Relaxed structures from a DFT study of these cases, among others:
- the reaction Al(acac)2* + F* + Hacac(g) → Al(acac)3* + HF(g) at a top Al atom (originally bonded to 4 F and 2 O) on amorphous AlOF
- the reaction Al(acac)3* → Al vacancy + Al(acac)3(g) at a top Al atom (originally bonded to 4 F and 2 O) on amorphous AlOF
- the reaction Al* + 3 F* → Al vacancy + AlF3(g) at a top Al atom (originally bonded to 4 F and 2 O) on amorphous AlOF
- the reaction Al* + 3 F* + 3 Hacac(g) → Al vacancy + Al(acac)3(g) + 3 HF(g) at a top Al atom (originally bonded to 4 F and 2 O) on amorphous AlOF
- the vacancy left by removing a top Al atom (originally bonded to 4 F and 2 O) and 3 F on amorphous AlOF
- the reaction Al(acac)2* + F* + Sn(acac)2(g) → Al(acac)3* + SnF(acac)(g) at a top Al atom (originally bonded to 4 F and 2 O) on amorphous AlOF
- the reaction Al* + 3 F* + 3 Sn(acac)2(g) → Al vacancy + Al(acac)3(g) + 3 SnF(acac)(g) at a top Al atom (originally bonded to 4 F and 2 O) on amorphous AlOF
- a top Al atom (originally bonded to 4 F and 2 O) carrying 2 acac (the surface has 2 F fewer) on amorphous AlOF

They can include metastable forms and reference structures, such as a clean host or a free molecule. Learned potentials proposed many of the starting structures, and made any amorphous part.

A slab (Al36C15F33H21O42), relaxed in r2SCAN+rVV10 with the first 50 atoms held:
147
Lattice="11.8 0 0 0 11.8 0 0 0 30" pbc="T T F"
F 10.697 7.894 6
F 9.956 0.698 6.312
F 0.081 10.541 6.388
F 7.578 2.884 6.626
F 10.168 3.12 6.922
Al 11.182 9.065 7.038
F 0.736 4.896 7.112
F 4.406 11.67 7.09
F 0.494 1.266 7.216
F 5.581 4.692 7.21
Al 8.903 1.732 7.39
Al 10.992 11.716 7.613
F 3.149 5.864 7.743
O 7.801 0.434 7.751
O 10.007 10.14 7.834
Al 11.315 3.894 7.93
F 7.989 8.231 7.868
F 2.638 10.022 7.952
Al 6.657 3.512 8.078
O 0.449 8.503 8.326
O 5.63 2.116 8.474
Al 1.987 4.706 8.517
Al 3.735 11.307 8.586
O 10.121 1.186 8.706
Al 4.669 5.369 8.722
Al 6.506 0.613 8.793
F 8.25 3.054 8.789
O 0.904 3.211 8.783
F 10.396 4.955 8.819
Al 1.187 1.349 8.881
O 0.516 11.398 8.9
O 2.969 1.115 9.017
O 3.532 3.892 8.958
O 5.281 7.063 9.12
Al 8.951 9.459 9.069
Al 6.886 7.761 9.151
Al 1.305 9.852 9.228
F 1.041 6.029 9.378
O 5.343 11.234 9.398
Al 4.187 2.355 9.492
O 6.14 4.533 9.494
Al 11.675 7.544 9.806
O 9.956 8.141 9.762
O 7.263 9.385 9.835
O 7.86 6.577 10.014
F 2.766 10.49 10.148
Al 9.255 0.782 10.188
F 3.42 5.972 10.242
F 9.342 10.8 10.253
O 7.462 0.971 10.381
F 0.892 1.521 10.636
O 0.701 8.918 10.688
Al 7.016 5.171 10.889
Al 4.471 7.221 10.904
O 4.782 8.947 10.936
Al 5.939 10.255 10.856
Al 9.316 7.003 11.004
O 4.849 1.972 11.061
O 11.063 6.458 11.153
Al 6.621 2.124 11.5
O 10.231 1.187 11.607
O 7.19 3.668 11.726
O 5.742 6.19 11.724
F 11.303 3.717 11.968
F 8.699 5.53 11.956
O 4.56 11.181 11.969
Al 0.056 2.029 12.074
Al 3.549 9.623 12.142
O 3.211 7.757 12.197
Al 0.379 9.304 12.364
O 6.939 9.858 12.366
Al 11.596 5.467 12.542
Al 4.508 1.048 12.578
F 1.664 2.792 12.613
O 8.937 7.84 12.606
O 10.621 10.104 12.806
O 1.897 10.18 12.784
O 6.261 1.251 13.048
O 1.526 5.34 12.963
Al 8.715 9.598 12.964
Al 10.328 0.165 13.146
O 0.338 0.624 13.137
F 0.594 7.814 13.19
F 4.025 2.799 13.271
Al 2.553 6.729 13.448
Al 5.613 5.945 13.456
O 8.657 11.357 13.504
Al 2.714 4.02 13.56
O 3.929 5.442 13.682
Al 8.871 6.292 13.7
F 3.171 0.618 13.753
O 10.472 5.677 13.797
F 4.356 9.579 13.844
F 5.706 7.688 13.9
Al 6.118 9.404 13.856
Al 1.653 11.557 13.851
O 7.209 5.614 14.133
Al 7.309 0.446 14.177
F 10.105 1.468 14.256
F 7.778 9.089 14.542
F 6.202 10.96 14.775
F 2.451 7.391 14.979
F 2.207 3.626 15.103
H 10.288 8.843 15.113
H 11.354 7.486 15.37
F 1.374 11.144 15.426
O 7.608 1.336 15.633
O 8.774 6.72 15.6
H 10.974 4.79 15.747
O 8.59 3.988 15.769
C 10.653 8.157 15.879
Al 7.343 5.36 15.967
O 5.993 4.133 16.172
H 4.102 2.386 16.257
O 6.13 6.767 16.335
C 9.507 3.413 16.414
C 9.551 7.338 16.438
H 3.889 8.372 16.428
H 8.84 10.867 16.4
C 8.477 1.158 16.587
H 11.648 3.391 16.634
C 10.824 4.102 16.581
H 11.182 8.721 16.643
C 4.918 4.243 16.862
C 9.351 2.13 17
C 5.022 6.682 16.978
C 4.227 2.96 17.176
C 8.535 11.581 17.173
C 4.416 5.468 17.305
C 4.374 7.981 17.327
H 10.81 4.678 17.513
H 7.538 11.281 17.502
H 3.253 3.112 17.633
H 10.127 1.82 17.687
H 5.13 8.694 17.659
H 4.872 2.38 17.843
O 7.801 5.447 17.794
H 3.474 5.483 17.832
C 9.391 7.2 17.809
H 9.233 11.514 18.005
H 3.603 7.865 18.086
C 8.541 6.26 18.42
H 10.034 7.79 18.445
C 8.512 6.148 19.913
H 8.783 5.129 20.197
H 7.487 6.307 20.257
H 9.177 6.855 20.402

A slab (Al36C15F33H21O42), relaxed in r2SCAN+rVV10 with the first 50 atoms held:
147
Lattice="11.8 0 0 0 11.8 0 0 0 30" pbc="T T F"
F 10.697 7.894 6
F 9.956 0.698 6.312
F 0.081 10.541 6.388
F 7.578 2.884 6.626
F 10.168 3.12 6.922
Al 11.182 9.065 7.038
F 0.736 4.896 7.112
F 4.406 11.67 7.09
F 0.494 1.266 7.216
F 5.581 4.692 7.21
Al 8.903 1.732 7.39
Al 10.992 11.716 7.613
F 3.149 5.864 7.743
O 7.801 0.434 7.751
O 10.007 10.14 7.834
Al 11.315 3.894 7.93
F 7.989 8.231 7.868
F 2.638 10.022 7.952
Al 6.657 3.512 8.078
O 0.449 8.503 8.326
O 5.63 2.116 8.474
Al 1.987 4.706 8.517
Al 3.735 11.307 8.586
O 10.121 1.186 8.706
Al 4.669 5.369 8.722
Al 6.506 0.613 8.793
F 8.25 3.054 8.789
O 0.904 3.211 8.783
F 10.396 4.955 8.819
Al 1.187 1.349 8.881
O 0.516 11.398 8.9
O 2.969 1.115 9.017
O 3.532 3.892 8.958
O 5.281 7.063 9.12
Al 8.951 9.459 9.069
Al 6.886 7.761 9.151
Al 1.305 9.852 9.228
F 1.041 6.029 9.378
O 5.343 11.234 9.398
Al 4.187 2.355 9.492
O 6.14 4.533 9.494
Al 11.675 7.544 9.806
O 9.956 8.141 9.762
O 7.263 9.385 9.835
O 7.86 6.577 10.014
F 2.766 10.49 10.148
Al 9.255 0.782 10.188
F 3.42 5.972 10.242
F 9.342 10.8 10.253
O 7.462 0.971 10.381
F 0.765 1.469 10.624
O 0.884 8.8 10.695
Al 4.541 7.197 10.799
Al 5.951 10.304 10.79
Al 7.08 5.232 11.049
O 4.909 1.969 11.065
Al 9.251 7.068 11.138
O 4.904 8.89 11.071
O 11.019 6.392 11.17
Al 6.681 2.159 11.468
F 2.354 3.352 11.537
O 10.003 1.16 11.664
O 7.353 3.658 11.705
O 5.581 6.095 11.72
F 11.675 3.5 11.918
O 4.748 11.112 12.035
F 2.62 1.002 12.219
Al 1.054 2.141 12.198
F 7.187 10.483 12.16
Al 11.647 5.229 12.283
O 8.234 6.054 12.338
Al 0.766 9.314 12.35
Al 3.926 9.568 12.463
Al 4.554 1.012 12.583
O 3.602 7.606 12.612
O 9.326 8.2 12.555
Al 10.643 0.098 12.814
O 11.136 10.188 12.756
O 1.494 5.378 12.878
O 2.243 10.144 12.889
O 6.408 1.195 12.991
Al 2.85 4.084 13.11
O 0.453 0.78 13.21
F 0.885 7.811 13.219
F 4.091 2.812 13.314
Al 5.029 6.487 13.313
Al 7.441 11.666 13.455
F 10.535 5.065 13.596
Al 2.355 6.75 13.619
Al 8.144 7.232 13.644
Al 9.621 9.506 13.693
O 9.157 11.322 13.712
F 1.646 2.951 13.784
Al 1.991 11.713 13.755
O 3.755 5.405 13.856
F 4.814 9.389 14.019
F 3.696 0.426 14.149
O 6.314 7.284 14.159
O 8.081 8.924 14.496
H 5.75 3.607 14.551
F 6.577 10.935 14.765
O 8.204 4.164 14.851
Al 6.368 9.023 14.873
O 10.786 9.018 15.047
O 10.502 2.915 15.242
O 9.119 6.544 15.158
F 2.422 7.372 15.175
C 7.659 3.099 15.29
Al 9.922 4.696 15.285
F 1.554 11.361 15.329
C 6.179 3.139 15.432
H 5.736 2.157 15.581
H 11.385 0.516 15.656
C 9.784 1.947 15.682
C 8.387 1.972 15.696
O 11.652 5.222 15.817
H 7.853 1.129 16.117
H 2.277 4.029 16.166
C 10.522 0.787 16.264
H 5.939 3.773 16.293
C 10.838 8.673 16.265
C 8.91 7.088 16.373
H 9.875 11.726 16.423
H 2.317 5.768 16.452
F 5.89 8.998 16.468
H 1.085 8.502 16.608
H 7.311 5.72 16.729
C 1.947 4.822 16.846
H 0.5 10.123 16.824
C 0.456 4.814 16.869
C 9.808 7.956 16.928
H 6.935 7.431 17.026
C 0.249 9.08 17.021
O 9.445 4.54 17.095
C 7.701 6.654 17.12
H 10.933 1.108 17.228
H 2.37 4.624 17.828
C 11.595 4.348 18.012
H 9.732 8.117 17.996
C 10.21 4.262 18.079
H 0.162 8.874 18.085
H 7.921 6.553 18.182
H 0.384 4.054 18.868
H 8.934 2.919 19.106
C 9.518 3.816 19.328
H 8.807 4.583 19.642
H 10.213 3.609 20.139
